Relaxed point defects in ZrO2 (P21/c)

Each is one defect in a periodic cell, named by the atoms that it adds and removes. Nearby atoms may have rearranged, and its site needn't be the most stable one. Unless it was free, the lattice is the bulk crystal's, which may come from another functional.

One interstitial Cu atom (CuO48Zr24, charge +3), relaxed in HSE06:
73
Lattice="6.0163 -5.2254 -5.2712 6.0163 5.2254 -5.2712 3.4307 0 10.5131" pbc="T T T"
O 8.518 0.922 -7.075
Zr 10.181 -0.224 -6.749
O 9.042 -1.764 -6.055
O 10.934 1.27 -5.359
O 6.271 -1.272 -5.195
O 11.404 -1.278 -5.152
O 6.238 3.982 -5.129
O 8.136 -3.658 -4.496
O 8.163 1.765 -4.497
Zr 9.916 -2.385 -4.165
Zr 9.929 2.745 -4.17
Zr 7.024 0.223 -3.805
Zr 12.118 0.196 -3.735
Zr 6.634 -5.021 -3.586
O 8.688 -0.92 -3.48
O 5.42 1.339 -2.799
O 10.528 1.322 -2.757
O 5.249 -3.841 -2.681
O 5.942 -1.385 -2.602
O 11.002 -1.359 -2.528
O 5.77 3.885 -2.483
O 7.642 -4.383 -1.855
O 7.684 0.843 -1.856
O 12.851 0.879 -1.839
Zr 4.557 -0.207 -1.697
O 2.584 0.807 -1.635
Zr 9.422 -0.233 -1.535
Zr 14.549 -0.217 -1.547
Zr 6.537 -2.842 -1.071
Zr 6.553 2.4 -1.11
O 8.26 3.492 -0.902
O 8.256 -1.765 -0.825
O 3.053 -1.566 -0.784
O 4.949 1.24 -0.152
O 10.077 1.268 -0.142
Cu 2.588 0.001 -0.005
O 5.43 -1.291 0.051
O 10.559 -1.27 0.103
O 7.27 -3.505 0.801
O 7.255 1.756 0.779
O 12.384 1.758 0.781
Zr 8.992 -2.393 1.086
Zr 8.988 2.825 1.07
Zr 6.086 0.216 1.506
Zr 11.214 0.231 1.494
O 2.591 -0.805 1.625
O 7.785 -0.879 1.796
O 12.95 -0.848 1.819
O 7.824 4.347 1.811
O 9.725 -3.875 2.529
O 4.48 1.336 2.491
O 9.634 1.359 2.487
O 4.897 -1.351 2.701
O 10.106 -1.323 2.717
O 10.139 3.889 2.742
O 6.797 0.878 3.418
Zr 3.413 -0.165 3.722
Zr 8.518 -0.198 3.694
Zr 5.628 -2.834 4.145
Zr 10.708 -2.746 4.13
Zr 10.72 2.384 4.125
Zr 5.631 2.398 4.161
O 7.348 -1.72 4.429
O 7.363 3.47 4.451
O 4.063 1.251 5.137
O 9.233 1.276 5.11
O 9.191 -3.937 5.177
O 4.541 -1.253 5.367
O 6.362 1.728 6.131
Zr 8.083 -2.385 6.301
Zr 8.067 2.824 6.342
Zr 5.19 0.164 6.781
O 6.977 -0.848 7.088

One interstitial Cu atom (CuO48Zr24, charge +2, atomic moments summing to 1 μB), loosely relaxed in HSE06:
73
Lattice="6.0163 -5.2254 -5.2712 6.0163 5.2254 -5.2712 3.4307 0 10.5131" pbc="T T T"
O 8.518 0.888 -7.079
Zr 10.202 -0.226 -6.755
Zr 7.301 -2.771 -6.385
Zr 7.329 2.384 -6.39
O 9.054 -1.761 -6.066
O 10.936 1.265 -5.362
O 6.27 -1.266 -5.192
O 11.4 -1.282 -5.149
O 6.254 3.984 -5.128
O 8.099 -3.576 -4.459
O 8.153 1.759 -4.488
Zr 9.876 -2.386 -4.163
Zr 9.905 2.77 -4.168
Zr 7.005 0.224 -3.801
Zr 12.102 0.198 -3.737
Zr 6.684 -5.012 -3.577
O 8.688 -0.89 -3.475
O 5.411 1.341 -2.8
O 10.522 1.331 -2.756
O 5.262 -3.844 -2.687
O 5.928 -1.383 -2.595
O 10.993 -1.357 -2.526
O 5.78 3.882 -2.482
O 7.641 -4.382 -1.813
O 7.678 0.85 -1.847
O 12.836 0.863 -1.829
Zr 4.505 -0.215 -1.706
O 2.579 0.838 -1.736
Zr 14.55 -0.217 -1.551
Zr 9.418 -0.226 -1.536
Zr 6.522 -2.837 -1.071
Zr 6.537 2.398 -1.104
O 8.25 3.484 -0.866
O 8.249 -1.762 -0.827
O 3.089 -1.65 -0.823
O 4.933 1.238 -0.155
O 10.077 1.268 -0.139
Cu 2.59 0.001 -0.004
O 5.424 -1.28 0.063
O 10.56 -1.269 0.099
O 7.254 -3.485 0.82
O 7.246 1.757 0.791
O 12.387 1.761 0.788
Zr 8.989 -2.394 1.085
Zr 8.989 2.83 1.076
Zr 6.086 0.216 1.511
Zr 11.218 0.225 1.495
O 2.595 -0.839 1.725
O 7.799 -0.865 1.788
O 12.958 -0.851 1.805
O 7.819 4.355 1.806
O 9.694 -3.878 2.523
O 4.48 1.335 2.49
O 9.643 1.356 2.486
O 4.926 -1.348 2.709
O 10.114 -1.331 2.715
O 10.139 3.89 2.74
O 6.801 0.87 3.425
Zr 3.403 -0.193 3.722
Zr 8.534 -0.2 3.696
Zr 5.63 -2.833 4.146
Zr 5.631 2.394 4.155
O 7.366 -1.742 4.411
O 7.373 3.467 4.439
O 4.061 1.256 5.137
O 9.235 1.28 5.109
O 9.195 -3.949 5.167
O 4.543 -1.258 5.367
O 6.371 1.741 6.097
Zr 8.099 -2.392 6.301
Zr 8.083 2.827 6.335
Zr 5.201 0.193 6.781
O 6.98 -0.845 7.043

One interstitial Cu atom (CuO48Zr24, charge +1), loosely relaxed in HSE06:
73
Lattice="6.0163 -5.2254 -5.2712 6.0163 5.2254 -5.2712 3.4307 0 10.5131" pbc="T T T"
O 8.516 0.856 -7.101
Zr 10.237 -0.217 -6.806
Zr 7.349 -2.828 -6.391
Zr 7.359 2.394 -6.386
O 9.083 -1.747 -6.074
O 10.947 1.254 -5.398
O 6.257 -1.261 -5.192
O 11.408 -1.271 -5.16
O 6.234 3.955 -5.155
O 8.118 1.732 -4.492
O 8.024 -3.405 -4.392
Zr 9.872 2.777 -4.216
Zr 9.844 -2.272 -4.145
Zr 6.923 0.234 -3.775
Zr 12.106 0.227 -3.754
Zr 6.786 -5.028 -3.702
O 8.67 -0.809 -3.467
O 5.306 -3.886 -2.752
O 5.356 1.336 -2.777
O 10.524 1.348 -2.774
O 5.856 -1.376 -2.589
O 10.977 -1.323 -2.53
O 5.795 3.876 -2.518
O 12.842 0.878 -1.853
O 7.66 -4.391 -1.846
O 2.539 0.854 -1.811
O 7.661 0.874 -1.839
Zr 4.302 -0.275 -1.659
Zr 14.556 -0.23 -1.564
Zr 9.401 -0.198 -1.536
Zr 6.515 -2.838 -1.125
Zr 6.495 2.388 -1.115
O 3.108 -1.774 -0.867
O 8.247 -1.757 -0.857
O 8.21 3.475 -0.834
O 4.878 1.217 -0.137
O 10.07 1.272 -0.145
O 5.452 -1.311 0.066
O 10.55 -1.27 0.092
Cu 3.325 0.366 0.707
O 7.266 -3.496 0.779
O 7.222 1.737 0.781
O 12.395 1.737 0.769
Zr 8.991 -2.404 1.071
Zr 8.972 2.819 1.082
Zr 6.098 0.191 1.523
Zr 11.219 0.213 1.496
O 2.551 -0.967 1.814
O 7.807 -0.881 1.788
O 12.948 -0.874 1.786
O 7.796 4.339 1.801
O 9.656 -3.887 2.493
O 9.639 1.339 2.481
O 4.473 1.365 2.487
O 10.122 -1.357 2.716
O 4.93 -1.334 2.718
O 10.119 3.877 2.724
O 6.807 0.863 3.418
Zr 8.555 -0.218 3.7
Zr 3.377 -0.235 3.755
Zr 5.633 -2.832 4.136
Zr 5.627 2.392 4.141
O 7.361 -1.744 4.405
O 7.352 3.475 4.423
O 9.205 -3.965 5.123
O 4.054 1.252 5.127
O 9.212 1.271 5.113
O 4.516 -1.275 5.364
O 6.365 1.737 6.054
Zr 8.115 -2.405 6.296
Zr 8.088 2.816 6.328
Zr 5.188 0.208 6.778
O 6.935 -0.878 7.014

One interstitial Cu atom (CuO48Zr24, atomic moments summing to 0.8 μB), relaxed in HSE06:
73
Lattice="6.0163 -5.2254 -5.2712 6.0163 5.2254 -5.2712 3.4307 0 10.5131" pbc="T T T"
O 8.495 0.868 -7.089
Zr 10.255 -0.201 -6.814
Zr 7.375 -2.844 -6.441
Zr 7.35 2.421 -6.399
O 9.097 -1.752 -6.1
O 10.9 1.255 -5.36
O 11.46 -1.259 -5.198
O 6.292 -1.244 -5.158
O 6.231 3.983 -5.173
O 8.288 -3.649 -4.602
O 8.091 1.792 -4.478
Zr 9.974 -2.413 -4.264
Zr 9.84 2.855 -4.174
Zr 12.088 0.239 -3.756
Zr 6.902 0.328 -3.786
O 8.704 -0.827 -3.531
Cu 7.442 -2.323 -3.448
O 5.356 1.381 -2.796
O 10.509 1.353 -2.76
O 5.188 -3.929 -2.72
O 10.989 -1.34 -2.564
O 5.775 -1.279 -2.525
O 5.81 3.888 -2.543
O 2.544 0.908 -1.911
O 7.691 0.884 -1.878
O 12.846 0.896 -1.861
O 7.633 -4.442 -1.771
Zr 4.232 -0.209 -1.554
Zr 9.424 -0.208 -1.559
Zr 14.571 -0.204 -1.573
Zr 6.528 2.409 -1.156
Zr 6.448 -2.845 -1.097
O 8.215 -1.725 -0.857
O 3.06 -1.718 -0.823
O 8.256 3.459 -0.84
O 4.975 1.282 -0.173
O 10.076 1.266 -0.15
O 5.377 -1.259 0.106
O 10.546 -1.263 0.069
O 7.25 -3.48 0.792
O 7.251 1.745 0.778
O 12.401 1.725 0.767
Zr 8.98 -2.392 1.045
Zr 8.974 2.837 1.071
Zr 6.087 0.21 1.498
Zr 11.207 0.225 1.498
Zr 0.881 0.24 1.573
O 2.628 -0.89 1.83
O 7.803 -0.874 1.788
O 12.907 -0.89 1.795
O 7.795 4.356 1.792
O 9.654 -3.88 2.456
O 4.515 1.346 2.468
O 9.635 1.353 2.472
O 10.113 -1.351 2.706
O 4.981 -1.342 2.725
O 10.12 3.895 2.712
O 6.832 0.878 3.405
Zr 3.39 -0.222 3.702
Zr 8.551 -0.215 3.697
Zr 5.635 -2.824 4.143
Zr 5.641 2.394 4.12
O 7.377 -1.732 4.429
O 7.349 3.514 4.411
O 9.248 -3.927 5.1
O 4.062 1.278 5.096
O 9.208 1.292 5.099
O 4.538 -1.268 5.35
O 6.391 1.737 6.009
Zr 8.116 -2.408 6.339
Zr 8.095 2.872 6.322
Zr 5.21 0.221 6.733
O 6.918 -0.884 7.05

One interstitial Cu atom (CuO48Zr24, charge -1), loosely relaxed in HSE06:
73
Lattice="6.0163 -5.2254 -5.2712 6.0163 5.2254 -5.2712 3.4307 0 10.5131" pbc="T T T"
O 8.474 0.86 -7.075
Zr 10.258 -0.197 -6.799
Zr 7.371 -2.844 -6.443
Zr 7.336 2.415 -6.378
O 9.093 -1.749 -6.099
O 10.895 1.264 -5.359
O 11.466 -1.258 -5.199
O 6.308 -1.224 -5.177
O 6.22 3.991 -5.173
O 8.378 -3.738 -4.695
O 8.082 1.774 -4.46
Zr 9.975 -2.429 -4.28
Zr 9.834 2.849 -4.162
Zr 4.751 -2.406 -4.129
Zr 6.886 0.302 -3.758
Zr 12.097 0.259 -3.777
Zr 6.906 -4.93 -3.67
Cu 7.479 -2.387 -3.51
O 8.696 -0.859 -3.528
O 10.512 1.347 -2.758
O 5.359 1.411 -2.793
O 5.109 -3.945 -2.695
O 10.997 -1.341 -2.569
O 5.677 -1.181 -2.471
O 5.804 3.899 -2.536
O 2.539 0.952 -1.972
O 7.701 0.877 -1.872
O 12.854 0.903 -1.875
O 7.618 -4.484 -1.722
Zr 9.441 -0.211 -1.563
Zr 14.579 -0.201 -1.574
Zr 4.177 -0.187 -1.516
Zr 6.448 -2.81 -1.179
Zr 6.532 2.414 -1.168
O 8.219 -1.71 -0.858
O 3.029 -1.713 -0.797
O 8.27 3.434 -0.84
O 5.01 1.288 -0.178
O 10.087 1.265 -0.146
O 5.357 -1.256 0.128
O 10.55 -1.262 0.065
O 7.247 -3.464 0.775
O 7.258 1.743 0.785
O 12.422 1.711 0.768
Zr 8.973 -2.394 1.035
Zr 8.975 2.836 1.076
Zr 6.087 0.203 1.496
Zr 11.218 0.231 1.502
O 7.801 -0.878 1.791
O 12.894 -0.904 1.803
O 7.799 4.363 1.778
O 2.631 -0.896 1.851
O 9.643 -3.882 2.445
O 4.517 1.338 2.464
O 9.63 1.354 2.475
O 4.991 -1.351 2.739
O 10.109 -1.354 2.699
O 10.117 3.892 2.717
O 6.833 0.877 3.404
Zr 3.385 -0.232 3.705
Zr 8.553 -0.218 3.701
Zr 5.646 2.396 4.112
Zr 5.66 -2.824 4.161
O 7.392 -1.728 4.444
O 7.346 3.523 4.403
O 9.248 -3.922 5.082
O 4.064 1.281 5.086
O 9.197 1.29 5.106
O 4.535 -1.272 5.351
O 6.4 1.738 5.986
Zr 8.108 2.885 6.326
Zr 5.221 0.222 6.716
O 6.887 -0.896 7.056

One interstitial N atom (NO48Zr24, charge -3), loosely relaxed in r2SCAN:
73
Lattice="6.0163 -5.2254 -5.2712 6.0163 5.2254 -5.2712 3.4307 0 10.5131" pbc="T T T"
O 8.486 0.87 -7.073
Zr 10.193 -0.213 -6.648
Zr 7.359 -2.904 -6.434
Zr 7.326 2.43 -6.377
O 9.196 -2.018 -6.349
O 11.071 1.384 -5.479
O 6.324 -1.334 -5.19
O 11.578 -1.323 -5.231
O 6.232 3.981 -5.186
O 8.097 -3.577 -4.581
N 9.264 -0.283 -4.536
O 7.974 1.992 -4.424
Zr 9.721 -2.305 -4.231
Zr 9.832 2.833 -4.221
Zr 4.714 2.816 -4.119
Zr 7.368 0.038 -3.883
Zr 11.992 0.223 -3.84
O 5.381 -3.863 -2.794
O 8.274 -1.692 -2.802
O 10.545 1.419 -2.759
O 5.275 1.384 -2.706
O 5.754 -1.314 -2.535
O 11.004 -1.307 -2.529
O 5.863 3.894 -2.548
O 7.771 0.864 -1.974
O 12.836 0.897 -1.88
O 7.708 -4.34 -1.847
O 2.455 0.74 -1.845
Zr 9.417 -0.283 -1.567
Zr 4.282 -0.191 -1.557
Zr 14.518 -0.232 -1.584
Zr 6.655 -2.714 -1.201
Zr 6.478 2.364 -1.185
O 3.089 -1.77 -0.88
O 8.265 3.446 -0.893
O 8.111 -1.446 -0.467
O 10.11 1.243 -0.154
O 4.943 1.263 -0.117
O 10.568 -1.297 0.102
O 5.385 -1.232 0.108
O 7.31 1.644 0.716
O 7.309 -3.528 0.772
O 12.41 1.745 0.794
Zr 8.956 2.818 1.046
Zr 8.951 -2.359 1.154
Zr 0.873 0.214 1.513
Zr 6.046 0.237 1.516
Zr 11.247 0.216 1.494
O 2.687 -0.813 1.77
O 12.969 -0.844 1.788
O 7.749 4.31 1.774
O 7.727 -0.931 1.963
O 9.632 -3.903 2.489
O 9.631 1.334 2.456
O 4.523 1.364 2.518
O 4.981 -1.317 2.742
O 10.131 -1.342 2.724
O 10.082 3.872 2.698
O 6.851 0.927 3.435
Zr 3.399 -0.212 3.696
Zr 8.566 -0.211 3.752
Zr 5.64 -2.829 4.133
Zr 5.627 2.396 4.143
O 7.344 3.499 4.445
O 7.362 -1.712 4.473
O 9.158 -3.971 5.095
O 4.047 1.275 5.123
O 9.211 1.268 5.099
O 4.532 -1.278 5.356
O 6.372 1.747 6.082
Zr 8.146 -2.376 6.363
Zr 5.198 0.201 6.753
O 6.905 -0.882 7.019

One interstitial N atom (NO96Zr48, charge -1), loosely relaxed in r2SCAN:
145
Lattice="-4.2926 10.4509 -5.2517 -4.2926 -10.4509 -5.2517 -6.8782 0 10.5326" pbc="T T T"
Zr -7.672 0.229 -8.99
O -8.767 -1.342 -7.759
O -6.929 -4.355 -7.053
O -6.922 0.888 -7.07
Zr -10.339 -0.214 -6.766
Zr -8.106 -2.829 -6.348
Zr -8.113 2.397 -6.335
O -6.375 -1.736 -6.067
O -6.399 3.493 -6.004
O -4.516 -9.17 -5.37
O -4.524 -3.957 -5.375
O -4.536 1.273 -5.36
O -4.533 6.501 -5.354
O -9.689 1.272 -5.349
O -9.197 -1.265 -5.128
O -7.353 -3.485 -4.429
O -7.359 1.735 -4.417
O -7.351 6.979 -4.423
Zr -5.635 -7.624 -4.143
Zr -10.772 -2.393 -4.138
Zr -5.615 -2.396 -4.15
Zr -5.626 2.83 -4.13
Zr -5.62 8.065 -4.144
Zr -8.541 -5.008 -3.718
Zr -3.376 -5.028 -3.712
Zr -8.545 0.221 -3.709
Zr -3.38 0.221 -3.727
Zr -8.533 5.445 -3.721
Zr -3.391 5.443 -3.72
O -6.817 -6.102 -3.431
O -11.951 -0.875 -3.442
O -6.809 -0.876 -3.436
O -6.797 4.364 -3.429
O -4.958 -9.108 -2.738
O -10.116 -3.883 -2.729
O -4.954 -3.887 -2.74
O -10.119 1.337 -2.718
O -4.96 1.339 -2.73
O -4.961 6.574 -2.73
O -4.498 -6.576 -2.489
O -9.635 -1.344 -2.498
O -4.479 -1.346 -2.506
O -9.59 3.892 -2.525
O -4.482 3.878 -2.497
O -7.786 -4.353 -1.807
O -2.628 -4.332 -1.795
O -13.035 0.71 -1.758
O -7.784 0.878 -1.798
O -2.629 0.874 -1.806
O -7.78 6.102 -1.794
Zr -6.059 -5.446 -1.511
Zr -11.226 -0.235 -1.496
Zr -6.058 -0.219 -1.518
Zr -6.058 5.003 -1.507
O -11.919 2.927 -1.215
Zr -8.975 -2.831 -1.095
Zr -3.812 -2.825 -1.094
Zr -8.993 2.396 -1.081
Zr -3.822 2.387 -1.093
Zr -8.963 7.623 -1.086
O -7.239 -6.971 -0.795
O -12.383 -1.783 -0.796
O -7.238 -1.736 -0.815
O -2.081 -1.723 -0.807
O -7.236 3.479 -0.807
O -2.108 3.484 -0.816
O -7.229 8.713 -0.808
O -10.55 -3.965 -0.097
O -5.386 -3.955 -0.111
O -10.475 1.184 -0.067
O -5.396 1.263 -0.103
O -10.53 6.505 -0.096
O -5.386 6.493 -0.105
O -10.068 -6.497 0.129
O -4.916 -6.49 0.125
O -10.069 -1.31 0.144
O -4.912 -1.266 0.129
O -10.016 3.964 0.13
O -4.911 3.956 0.128
O -13.38 -3.493 0.848
O -8.205 -3.486 0.779
O -13.327 1.7 0.798
O -8.204 1.739 0.842
O -3.072 1.732 0.824
O -8.206 6.967 0.834
O -8.228 -8.699 0.865
Zr -6.492 -7.608 1.141
Zr -11.646 -2.403 1.131
Zr -6.489 -2.393 1.11
Zr -6.489 2.828 1.115
Zr -11.649 2.881 1.053
Zr -9.407 -4.977 1.533
Zr -9.409 0.215 1.55
Zr -4.253 0.216 1.543
Zr -9.399 5.447 1.544
O -7.662 -6.047 1.789
O -12.83 -0.879 1.837
O -7.666 -0.879 1.833
O -2.514 -0.867 1.822
O -7.66 4.36 1.823
O -12.899 4.272 2
O -10.995 -3.884 2.537
O -5.801 -3.862 2.516
O -5.819 1.346 2.53
O -10.986 6.556 2.535
O -10.98 1.347 2.551
O -10.499 -6.555 2.754
O -10.503 -1.342 2.767
O -5.34 -1.338 2.762
O -10.49 3.895 2.757
O -5.337 3.879 2.759
O -10.512 9.083 2.76
O -8.589 -4.189 3.339
O -8.648 0.878 3.467
O -3.492 0.873 3.465
O -8.649 6.094 3.466
Zr -6.906 -5.42 3.706
Zr -6.916 5 3.745
Zr -12.076 -5.454 3.764
Zr -12.067 -0.207 3.753
Zr -6.918 -0.217 3.754
Zr -12.077 4.99 3.778
Zr -9.779 -8.035 4.177
Zr -9.83 -2.829 4.167
Zr -9.844 2.394 4.163
Zr -4.678 2.394 4.176
Zr -9.84 7.608 4.175
O -8.115 -1.704 4.49
O -8.104 3.485 4.45
N -8.402 -6.473 4.748
O -6.253 1.268 5.157
O -10.995 -6.493 5.42
O -10.928 -1.26 5.402
O -5.771 -1.274 5.388
O -10.927 3.953 5.401
O -10.919 9.187 5.395
O -9.055 -3.533 6.072
O -9.084 1.74 6.092
Zr -7.35 -2.401 6.377
Zr -7.349 2.833 6.375
Zr -5.113 0.205 6.805
O -8.54 -0.883 7.096
O -8.543 4.345 7.093
O -6.696 1.352 7.772
Zr -7.763 -0.206 9.007

One interstitial N atom (NO96Zr48, charge +1), loosely relaxed in r2SCAN:
145
Lattice="-4.2926 10.4509 -5.2517 -4.2926 -10.4509 -5.2517 -6.8782 0 10.5326" pbc="T T T"
Zr -7.595 0.182 -9.047
O -8.776 -1.345 -7.768
O -6.923 -4.327 -7.08
O -6.911 0.848 -7.085
Zr -10.335 -0.214 -6.779
Zr -8.106 2.362 -6.383
Zr -8.116 -2.814 -6.349
O -6.377 3.456 -6.089
O -6.389 -1.734 -6.022
O -4.528 -9.196 -5.387
O -4.538 -3.962 -5.361
O -9.685 1.271 -5.366
O -4.523 1.267 -5.365
O -4.58 6.46 -5.366
O -9.203 -1.263 -5.13
O -7.344 1.731 -4.451
O -7.358 -3.493 -4.423
O -7.38 6.966 -4.43
Zr -5.632 -7.646 -4.132
Zr -10.777 -2.39 -4.139
Zr -5.629 -2.397 -4.135
Zr -5.621 2.831 -4.149
Zr -5.657 8.063 -4.127
Zr -8.537 -5.008 -3.716
Zr -3.396 -5.003 -3.719
Zr -8.509 0.22 -3.741
Zr -3.393 0.223 -3.727
Zr -8.546 5.437 -3.727
Zr -3.388 5.441 -3.733
O -6.811 -6.115 -3.425
O -11.939 -0.85 -3.388
O -6.801 -0.866 -3.428
O -6.808 4.348 -3.442
O -4.946 -9.132 -2.762
O -10.115 -3.881 -2.728
O -4.974 -3.89 -2.729
O -4.967 1.35 -2.732
O -10.102 1.352 -2.731
O -4.961 6.569 -2.742
O -4.478 -6.582 -2.516
O -9.584 -1.358 -2.501
O -4.484 -1.344 -2.501
O -9.633 3.882 -2.508
O -4.473 3.886 -2.508
O -7.79 -4.372 -1.786
O -2.652 -4.369 -1.805
O -7.791 0.878 -1.799
O -2.631 0.882 -1.812
O -7.785 6.096 -1.806
O -13.054 0.65 -1.59
Zr -6.051 -5.462 -1.513
Zr -6.056 -0.215 -1.507
Zr -11.034 -0.14 -1.526
Zr -6.04 5.024 -1.523
Zr -8.956 -2.853 -1.094
Zr -3.835 -2.835 -1.095
Zr -8.924 2.437 -1.085
Zr -3.825 2.397 -1.092
Zr -8.962 7.613 -1.1
O -7.251 -6.98 -0.787
O -7.247 -1.738 -0.801
O -2.109 -1.743 -0.823
O -12.62 -1.546 -0.807
O -7.217 3.51 -0.789
O -2.086 3.481 -0.809
O -7.242 8.72 -0.797
N -12.85 -0.189 -0.352
O -5.412 -3.963 -0.104
O -10.573 -3.936 -0.103
O -10.467 1.329 -0.103
O -5.397 1.275 -0.099
O -10.551 6.509 -0.099
O -5.393 6.504 -0.109
O -10.075 -6.486 0.143
O -4.909 -6.502 0.112
O -10.133 -1.271 0.119
O -4.922 -1.267 0.129
O -10.068 3.987 0.119
O -4.898 3.964 0.129
O -8.241 -3.474 0.842
O -3.069 1.734 0.828
O -8.194 1.754 0.846
O -8.219 6.976 0.822
O -8.247 -8.713 0.926
O -13.443 1.893 0.916
Zr -6.487 -7.615 1.108
Zr -6.489 -2.397 1.115
Zr -11.635 2.835 1.12
Zr -6.475 2.843 1.133
Zr -11.62 -2.446 1.178
Zr -9.395 -5.012 1.544
Zr -9.399 0.232 1.54
Zr -4.261 0.222 1.542
Zr -9.403 5.457 1.533
O -7.66 -6.076 1.811
O -7.679 -0.87 1.818
O -2.541 -0.874 1.826
O -12.805 4.396 1.796
O -7.679 4.368 1.834
O -12.858 -1.021 1.941
O -10.981 -3.881 2.545
O -5.83 -3.886 2.525
O -10.994 1.331 2.513
O -5.826 1.347 2.535
O -11.012 6.547 2.527
O -10.515 -6.544 2.773
O -10.482 -1.351 2.768
O -5.356 -1.346 2.755
O -10.496 3.876 2.757
O -5.35 3.879 2.772
O -8.638 6.182 3.44
O -8.663 -4.376 3.481
O -8.659 0.875 3.455
O -3.502 0.876 3.474
Zr -6.912 -5.44 3.739
Zr -6.928 -0.214 3.734
Zr -12.103 4.973 3.741
Zr -6.931 5.016 3.742
Zr -12.105 -5.436 3.762
Zr -12.07 -0.237 3.777
Zr -9.897 -7.964 4.219
Zr -9.835 -2.833 4.186
Zr -9.839 2.396 4.172
Zr -4.689 2.391 4.182
Zr -9.982 7.551 4.156
O -8.072 -7.045 4.388
O -8.102 -1.744 4.452
O -8.112 3.502 4.46
O -6.259 1.259 5.156
O -10.938 -6.493 5.387
O -10.924 -1.274 5.402
O -5.774 -1.268 5.377
O -10.93 3.951 5.391
O -10.989 9.13 5.39
O -9.068 6.943 6.025
O -9.101 -3.47 6.106
O -9.073 1.741 6.091
Zr -7.371 -2.398 6.364
Zr -7.35 2.83 6.379
Zr -5.134 0.156 6.765
O -8.531 -0.855 7.076
O -8.538 4.351 7.091
O -6.613 1.359 7.79
O -6.234 -1.37 7.998
Zr -7.8 -0.221 9.008

One interstitial N atom (NO96Zr48, charge +3), relaxed in r2SCAN:
145
Lattice="-4.2926 10.4509 -5.2517 -4.2926 -10.4509 -5.2517 -6.8782 0 10.5326" pbc="T T T"
Zr -7.692 0.214 -8.974
O -8.771 -1.332 -7.767
O -6.937 0.858 -7.053
O -6.914 -4.357 -7.042
Zr -10.357 -0.216 -6.763
Zr -8.127 -2.831 -6.353
Zr -8.12 2.372 -6.325
O -6.389 3.523 -6.155
O -6.371 -1.744 -6.087
O -4.526 -9.199 -5.352
O -4.54 1.264 -5.388
O -4.451 -3.916 -5.306
O -9.7 1.262 -5.344
O -4.536 6.488 -5.347
O -9.193 -1.272 -5.136
O -7.334 6.92 -4.467
O -7.366 -3.48 -4.428
O -7.356 1.749 -4.446
Zr -5.685 -7.678 -4.156
Zr -5.682 -2.337 -4.164
Zr -5.619 2.818 -4.153
Zr -10.765 -2.404 -4.14
Zr -5.633 8.064 -4.129
Zr -8.554 -5.017 -3.729
Zr -8.564 0.223 -3.724
Zr -3.385 0.198 -3.732
Zr -8.541 5.416 -3.72
Zr -3.377 5.435 -3.698
Zr -3.793 -5.041 -3.588
O -6.815 -0.837 -3.451
O -6.796 4.336 -3.455
O -6.781 -6.074 -3.441
O -11.953 -0.867 -3.434
O -4.955 1.335 -2.753
O -4.968 -9.103 -2.723
O -10.138 -3.895 -2.731
O -5.11 -3.843 -2.684
O -10.124 1.338 -2.717
O -4.95 6.57 -2.729
O -4.53 -6.571 -2.469
O -9.627 -1.352 -2.514
O -4.489 -1.355 -2.517
O -9.632 3.878 -2.493
O -4.475 3.869 -2.512
O -2.662 -4.365 -1.951
O -7.848 -4.389 -1.778
O -2.625 0.849 -1.824
O -7.787 0.874 -1.811
O -7.766 6.09 -1.818
O -12.968 0.826 -1.741
Zr -11.208 -0.247 -1.533
Zr -6.066 -0.226 -1.515
Zr -6.041 4.998 -1.523
Zr -6.168 -5.466 -1.436
Zr -8.992 -2.831 -1.089
Zr -3.83 -2.814 -1.066
Zr -8.939 2.403 -1.112
Zr -3.83 2.374 -1.114
Zr -8.926 7.606 -1.117
O -12.334 3.354 -0.9
O -7.279 -6.999 -0.789
O -12.386 -1.781 -0.824
O -2.093 -1.754 -0.8
O -7.247 -1.749 -0.808
O -7.23 3.482 -0.807
O -2.085 3.452 -0.827
O -7.22 8.699 -0.807
O -10.568 -3.967 -0.098
O -5.396 -3.978 -0.089
O -10.527 1.242 -0.107
O -5.404 1.248 -0.109
O -10.49 6.548 -0.1
O -5.391 6.483 -0.107
O -10.097 -6.507 0.128
O -4.936 -6.515 0.136
O -10.073 -1.276 0.116
O -4.911 -1.297 0.122
O -4.904 3.941 0.119
O -10.075 3.959 0.134
O -13.389 -3.484 0.844
O -8.233 -3.494 0.821
O -8.223 1.73 0.825
O -3.091 1.717 0.816
O -8.209 6.958 0.839
O -8.239 -8.689 0.858
O -13.406 1.851 0.916
Zr -11.539 2.64 1.026
Zr -6.496 -7.627 1.143
Zr -11.658 -2.404 1.097
Zr -6.49 -2.434 1.113
Zr -6.48 2.815 1.111
O -12.805 4.539 1.407
Zr -9.416 -5.017 1.524
Zr -9.352 0.181 1.528
Zr -4.273 0.191 1.545
Zr -9.377 5.439 1.533
O -7.664 -6.07 1.81
O -2.533 -0.886 1.823
O -12.814 -0.838 1.797
O -7.699 4.319 1.833
O -7.682 -0.927 1.861
O -11.005 -3.883 2.535
O -5.817 -3.902 2.526
O -10.942 1.291 2.514
O -5.853 1.315 2.529
O -11.028 6.569 2.522
O -10.505 -1.361 2.728
O -10.711 3.866 2.723
O -5.357 3.86 2.746
O -10.497 -6.573 2.78
O -5.351 -1.363 2.756
O -10.467 9.114 2.758
O -8.659 -4.312 3.424
O -8.655 0.846 3.467
O -3.515 0.86 3.46
O -8.703 6.051 3.469
Zr -6.93 -5.438 3.735
Zr -12.09 -0.207 3.738
Zr -6.926 4.993 3.745
Zr -12.082 -5.461 3.756
Zr -6.927 -0.23 3.751
Zr -12.049 5.07 3.858
Zr -9.878 -2.77 4.063
Zr -9.846 -8.061 4.165
Zr -9.844 2.38 4.165
Zr -4.716 2.371 4.163
Zr -9.823 7.617 4.184
O -8.127 -1.78 4.541
O -8.141 3.481 4.455
O -6.274 1.259 5.161
O -10.962 -6.483 5.426
O -10.903 -1.287 5.373
O -5.738 -1.238 5.388
O -10.931 3.96 5.395
O -10.934 9.169 5.39
N -8.235 -5.036 5.778
O -8.891 -3.949 6.006
O -9.085 1.707 6.075
Zr -7.179 -2.303 6.39
Zr -7.363 2.815 6.375
Zr -5.081 0.253 6.812
O -8.569 -1.008 7.112
O -8.533 4.34 7.106
O -6.698 1.333 7.792
Zr -7.786 -0.234 9.016
